Relaxed surfaces of Ho6BiO12 (R-3)

Miller indices refer to the conventional cell with roughly a = 9.9 Å, c = 9.4 Å. A slab's termination, or an adsorbate's site, needn't be the most stable one. Unless it was free, the lattice is the bulk crystal's, which may come from another functional.

A (0001) slab with N added as an adsorbate (3 Bi, 18 Ho, 1 N and 36 O atoms, net moment 1.8 μB), relaxed in RPBE with the first 35 atoms held:
58
Lattice="10.022 0 0 5.011 8.6793 0 0 0 23.7574" pbc="T T F"
O 1.94 0.446 6.537
O 8.665 1.457 6.537
O 4.427 6.776 6.537
O 11.27 4.21 6.92
O 8.033 5.494 6.92
O 10.763 7.655 6.92
Bi 0 0 7.371
Ho 9.174 3.587 7.366
Ho 12.35 6.151 7.366
Ho 8.542 7.62 7.366
Ho 6.585 0.972 7.739
Ho 2.561 2.491 7.739
Ho 5.888 5.216 7.739
O 4.279 1.046 8.007
O 6.977 3.183 8.007
O 3.777 4.451 8.007
O 10.579 1.758 8.589
O 6.255 7.317 8.589
O 13.231 8.283 8.589
O 9.317 4.042 9.573
O 11.885 6.048 9.573
O 8.863 7.269 9.573
O 6.312 1.246 9.961
O 2.934 2.59 9.961
O 5.787 4.843 9.961
Ho 4.187 0.722 10.428
Ho 7.303 3.265 10.428
Ho 3.543 4.692 10.428
Bi 10.022 5.786 10.629
Ho 10.846 2.171 10.829
Ho 6.479 6.88 10.829
Ho 12.741 8.307 10.829
O 2.077 0.303 11.296
O 8.721 1.647 11.296
O 4.235 6.729 11.296
O 11.18 4.311 11.742
O 8.21 5.569 11.744
O 10.844 7.503 11.794
O 4.441 1.109 12.716
O 6.815 3.328 12.686
O 3.751 4.253 12.708
O 6.297 7.108 13.21
O 10.752 1.867 13.288
Ho 2.382 0.39 13.498
Ho 4.385 6.249 13.498
Ho 8.472 2.072 13.588
Bi 5.015 2.934 13.916
Ho 11.474 3.805 13.883
Ho 7.752 5.494 13.943
Ho 10.628 8.214 13.883
O 13.213 8.264 13.907
O 9.303 3.949 14.383
O 8.759 7.434 14.438
O 12.174 6.378 14.6
O 6.389 1.514 14.708
O 5.649 4.817 14.75
O 3.095 2.463 14.757
N 12.835 7.485 15.072

A (0001) slab with N added as an adsorbate (3 Bi, 18 Ho, 1 N and 36 O atoms, net moment 1.4 μB), relaxed in RPBE with the first 35 atoms held:
58
Lattice="10.022 0 0 5.011 8.6793 0 0 0 23.7574" pbc="T T F"
O 1.94 0.446 6.537
O 8.665 1.457 6.537
O 4.427 6.776 6.537
O 11.27 4.21 6.92
O 8.033 5.494 6.92
O 10.763 7.655 6.92
Bi 0 0 7.371
Ho 9.174 3.587 7.366
Ho 12.35 6.151 7.366
Ho 8.542 7.62 7.366
Ho 6.585 0.972 7.739
Ho 2.561 2.491 7.739
Ho 5.888 5.216 7.739
O 4.279 1.046 8.007
O 6.977 3.183 8.007
O 3.777 4.451 8.007
O 10.579 1.758 8.589
O 6.255 7.317 8.589
O 13.231 8.283 8.589
O 9.317 4.042 9.573
O 11.885 6.048 9.573
O 8.863 7.269 9.573
O 6.312 1.246 9.961
O 2.934 2.59 9.961
O 5.787 4.843 9.961
Ho 4.187 0.722 10.428
Ho 7.303 3.265 10.428
Ho 3.543 4.692 10.428
Bi 10.022 5.786 10.629
Ho 10.846 2.171 10.829
Ho 6.479 6.88 10.829
Ho 12.741 8.307 10.829
O 2.077 0.303 11.296
O 8.721 1.647 11.296
O 4.235 6.729 11.296
O 11.139 4.278 11.722
O 8.158 5.573 11.722
O 10.77 7.507 11.722
O 4.403 0.97 12.819
O 6.981 3.328 12.819
O 3.649 4.381 12.819
O 10.662 1.927 13.351
O 6.36 7.161 13.351
O 13.044 8.27 13.351
Ho 2.306 0.519 13.484
Ho 8.42 1.738 13.484
Ho 4.307 6.423 13.484
Ho 11.647 3.886 13.851
Ho 7.564 5.329 13.851
Ho 10.855 8.143 13.851
Bi 5.011 2.893 14.091
O 9.558 4.527 14.742
O 11.344 6.014 14.742
O 9.164 6.818 14.742
O 6.491 1.391 14.8
O 2.97 2.362 14.8
O 5.572 4.926 14.8
N 10.022 5.786 15.348

A (0001) slab with N added as an adsorbate (3 Bi, 18 Ho, 1 N and 36 O atoms, net moment 1.9 μB), relaxed in RPBE with the first 35 atoms held:
58
Lattice="10.022 0 0 5.011 8.6793 0 0 0 23.7574" pbc="T T F"
O 1.94 0.446 6.537
O 8.665 1.457 6.537
O 4.427 6.776 6.537
O 11.27 4.21 6.92
O 8.033 5.494 6.92
O 10.763 7.655 6.92
Bi 0 0 7.371
Ho 9.174 3.587 7.366
Ho 12.35 6.151 7.366
Ho 8.542 7.62 7.366
Ho 6.585 0.972 7.739
Ho 2.561 2.491 7.739
Ho 5.888 5.216 7.739
O 4.279 1.046 8.007
O 6.977 3.183 8.007
O 3.777 4.451 8.007
O 10.579 1.758 8.589
O 6.255 7.317 8.589
O 13.231 8.283 8.589
O 9.317 4.042 9.573
O 11.885 6.048 9.573
O 8.863 7.269 9.573
O 6.312 1.246 9.961
O 2.934 2.59 9.961
O 5.787 4.843 9.961
Ho 4.187 0.722 10.428
Ho 7.303 3.265 10.428
Ho 3.543 4.692 10.428
Bi 10.022 5.786 10.629
Ho 10.846 2.171 10.829
Ho 6.479 6.88 10.829
Ho 12.741 8.307 10.829
O 2.077 0.303 11.296
O 8.721 1.647 11.296
O 4.235 6.729 11.296
O 11.121 4.32 11.726
O 8.161 5.536 11.717
O 10.75 7.515 11.707
O 3.714 4.235 12.745
O 6.852 3.205 12.773
O 4.465 1.113 12.859
O 10.859 1.886 13.226
O 6.199 7.156 13.215
Ho 8.669 1.942 13.442
Ho 2.392 0.292 13.485
Ho 4.092 6.435 13.544
O 12.955 8.559 13.536
Bi 5.039 3.059 13.889
Ho 11.328 4.016 13.946
Ho 7.696 5.486 13.931
Ho 10.822 7.797 13.858
O 11.974 6.049 14.337
O 9.226 3.941 14.407
O 8.756 7.349 14.397
O 5.582 5.054 14.737
O 2.646 2.489 15.311
N 3.034 2.37 16.59
O 4.106 1.808 16.746

A (0001) slab (3 Bi, 18 Ho and 36 O atoms, net moment 2.8 μB), relaxed in RPBE with the first 35 atoms held:
57
Lattice="10.022 0 0 5.011 8.6793 0 0 0 23.7574" pbc="T T F"
O 1.94 0.446 6.537
O 8.665 1.457 6.537
O 4.427 6.776 6.537
O 11.27 4.21 6.92
O 8.033 5.494 6.92
O 10.763 7.655 6.92
Bi 0 0 7.371
Ho 9.174 3.587 7.366
Ho 12.35 6.151 7.366
Ho 8.542 7.62 7.366
Ho 6.585 0.972 7.739
Ho 2.561 2.491 7.739
Ho 5.888 5.216 7.739
O 4.279 1.046 8.007
O 6.977 3.183 8.007
O 3.777 4.451 8.007
O 10.579 1.758 8.589
O 6.255 7.317 8.589
O 13.231 8.283 8.589
O 9.317 4.042 9.573
O 11.885 6.048 9.573
O 8.863 7.269 9.573
O 6.312 1.246 9.961
O 2.934 2.59 9.961
O 5.787 4.843 9.961
Ho 4.187 0.722 10.428
Ho 7.303 3.265 10.428
Ho 3.543 4.692 10.428
Bi 10.022 5.786 10.629
Ho 10.846 2.171 10.829
Ho 6.479 6.88 10.829
Ho 12.741 8.307 10.829
O 2.077 0.303 11.296
O 8.721 1.647 11.296
O 4.235 6.729 11.296
O 11.178 4.303 11.685
O 8.16 5.526 11.686
O 10.727 7.528 11.685
O 4.456 1.132 12.67
O 6.814 3.292 12.67
O 3.765 4.256 12.669
O 6.244 7.121 13.249
O 13.066 8.39 13.249
O 10.755 1.846 13.25
Ho 2.451 0.4 13.519
Ho 8.447 1.92 13.519
Ho 4.134 6.357 13.519
Bi 5.011 2.895 13.889
Ho 11.503 3.954 13.891
Ho 7.694 5.419 13.891
Ho 10.869 7.984 13.892
O 9.281 3.918 14.335
O 12.008 6.079 14.334
O 8.775 7.361 14.337
O 6.368 1.439 14.722
O 3.073 2.446 14.722
O 5.594 4.797 14.723

A (0001) slab (4 Bi, 24 Ho and 48 O atoms, net moment 3.9 μB), relaxed in r2SCAN:
76
Lattice="9.8453 0 0 4.9227 8.5263 0 0 0 26.6734" pbc="T T F"
O 1.9 0.449 7.765
O 8.507 1.421 7.765
O 4.361 6.657 7.765
O 11.101 4.152 8.16
O 7.89 5.363 8.16
O 10.545 7.538 8.16
Bi 0 0 8.576
Ho 9.046 3.48 8.596
Ho 12.154 6.094 8.596
Ho 8.336 7.479 8.596
Ho 6.485 0.969 8.951
Ho 2.519 2.426 8.951
Ho 5.764 5.132 8.951
O 4.213 0.998 9.234
O 6.874 3.149 9.234
O 3.681 4.378 9.234
O 10.38 1.735 9.751
O 6.158 7.196 9.751
O 12.998 8.122 9.751
O 9.211 3.956 10.757
O 11.66 5.999 10.757
O 8.666 7.098 10.757
O 6.193 1.246 11.136
O 2.905 2.54 11.136
O 5.67 4.741 11.136
Ho 4.101 0.668 11.624
Ho 7.217 3.218 11.624
Ho 3.45 4.641 11.624
Bi 9.845 5.684 11.79
Ho 10.656 2.158 11.987
Ho 6.387 6.745 11.987
Ho 12.494 8.149 11.987
O 2.017 0.296 12.398
O 8.58 1.599 12.398
O 4.171 6.632 12.398
O 11.038 4.306 12.832
O 8.055 5.341 12.832
O 10.443 7.406 12.832
O 4.325 1.12 13.841
O 6.713 3.186 13.841
O 3.73 4.221 13.841
O 10.597 1.895 14.276
O 6.188 6.928 14.276
O 12.751 8.23 14.276
Ho 2.274 0.377 14.687
Ho 8.381 1.781 14.687
Ho 4.112 6.368 14.687
Bi 4.923 2.842 14.883
Ho 11.318 3.885 15.05
Ho 7.551 5.309 15.05
Ho 10.667 7.859 15.05
O 9.098 3.786 15.537
O 11.863 5.986 15.537
O 8.575 7.281 15.537
O 6.102 1.428 15.917
O 3.108 2.528 15.917
O 5.557 4.571 15.917
O 1.77 0.404 16.922
O 8.61 1.33 16.922
O 4.388 6.791 16.922
O 11.087 4.148 17.439
O 7.894 5.377 17.439
O 10.555 7.528 17.439
Ho 9.004 3.395 17.722
Ho 12.249 6.1 17.722
Ho 8.283 7.558 17.722
Bi 0 0 18.097
Ho 6.432 1.047 18.078
Ho 2.614 2.433 18.078
Ho 5.722 5.046 18.078
O 4.223 0.989 18.513
O 6.878 3.163 18.513
O 3.667 4.375 18.513
O 10.407 1.869 18.909
O 6.261 7.105 18.909
O 12.868 8.078 18.909

A (21-31) slab (4 Bi, 24 Ho and 48 O atoms, net moment 4 μB), relaxed in r2SCAN:
76
Lattice="6.4687 0 0 3.0708 13.1645 0 0 0 26.4224" pbc="T T F"
O 6.361 7.592 7.712
O 3.118 9.263 7.745
O 6.208 11.5 7.929
O 3.129 5.813 7.979
O 3.019 1.648 8.134
O 3.377 13.158 8.123
Ho 7.232 9.493 8.391
Ho 7.569 13.124 8.608
Ho 7.576 6.03 8.749
Bi 1.07 1.826 8.761
Ho 3.936 3.937 8.764
Ho 4.378 7.433 8.751
Ho 4.147 11.099 8.773
O 5.493 2.223 9.02
O 1.635 3.797 9.05
O 5.499 5.505 9.288
O 8.397 11.112 9.434
O 1.896 7.994 9.619
O 5.367 9.38 9.562
O 4.187 0.119 10.685
O 1.194 1.591 10.777
O 4.01 3.89 10.903
O 4.206 11.555 10.894
O 1.352 5.668 11.088
O 4.084 7.227 11.096
Ho 5.199 1.978 11.466
Ho 5.519 5.528 11.561
Bi 2.102 7.571 11.684
Ho 8.528 11.569 11.68
Ho 2.022 3.525 11.796
Ho 5.068 9.566 11.762
Ho 5.347 13.117 11.978
O 6.543 7.859 12.174
O 2.8 9.467 12.216
O 6.498 11.205 12.399
O 6.347 3.571 12.455
O 6.227 0.342 12.688
O 3.319 1.832 12.679
O 5.197 5.718 13.744
O 2.289 7.207 13.734
O 2.169 3.978 13.967
O 5.089 9.509 14.024
O 8.787 11.247 14.207
O 5.044 12.855 14.249
Ho 6.24 7.597 14.444
Ho 6.493 4.025 14.626
Ho 3.058 9.145 14.742
Ho 6.519 11.148 14.66
Bi 9.485 13.143 14.738
Ho 2.997 2.021 14.862
Ho 3.317 5.571 14.957
O 4.432 0.322 15.326
O 0.695 1.881 15.335
O 4.506 3.659 15.52
O 7.381 9.158 15.528
O 7.322 5.958 15.646
O 4.329 7.431 15.738
O 3.221 12.719 16.803
O 6.22 11.333 16.86
O 3.19 9.601 16.988
O 3.017 2.044 17.134
O 6.881 3.752 17.373
O 3.023 5.326 17.403
Ho 7.44 9.615 17.65
Ho 4.138 0.117 17.671
Ho 0.94 1.52 17.673
Ho 4.58 3.612 17.659
Bi 7.446 5.724 17.661
Ho 4.018 7.59 17.815
Ho 4.354 11.221 18.032
O 5.497 5.901 18.288
O 8.209 7.555 18.3
O 5.387 1.736 18.444
O 5.379 9.214 18.494
O 8.469 11.451 18.677
O 5.226 13.121 18.711

A (10-11) slab (2 Bi, 12 Ho and 24 O atoms, net moment 2 μB), relaxed in r2SCAN with the first 14 atoms held:
38
Lattice="6.4687 0 0 -1.0236 6.3872 0 0 0 27.5735" pbc="T T F"
Ho -0.027 1.224 11.493
Ho 0.937 4.656 12.022
O 5.139 5.115 11.969
O 1.266 2.628 12.827
Ho 3.208 1.463 13.061
O 2.406 5.59 13.502
O 5.629 0.87 13.63
Bi 4.422 5.186 13.943
O 4.237 3.116 14.256
O -0.032 4.783 14.385
Ho 0.19 2.523 14.826
O 2.131 1.358 15.06
O 3.704 5.258 15.918
Ho 1.438 5.717 15.865
Bi -0.836 6.133 7.598
O 5.575 4.138 8.036
O 1.171 5.986 8.118
O 3.055 2.571 8.773
Ho 1.317 3.815 8.765
O 5.724 0.134 9.43
Ho 3.443 0.614 9.694
Ho 4.475 3.869 10.059
O 2.46 4.791 10.318
O 0.159 3.213 10.408
O 4.338 1.973 11.231
O 2.009 0.43 11.353
Ho 3.381 2.761 16.393
O 5.498 1.999 16.632
O 1.348 3.554 16.582
O -0.049 5.642 17.57
Ho 5.387 0.057 17.706
O 3.276 0.789 17.707
Ho -0.177 3.379 18.144
O 4.184 4.099 18.182
O 0.079 1.417 19.145
Ho 1.848 0.31 19.174
O 0.808 4.576 20.085
O 1.622 5.286 20.855
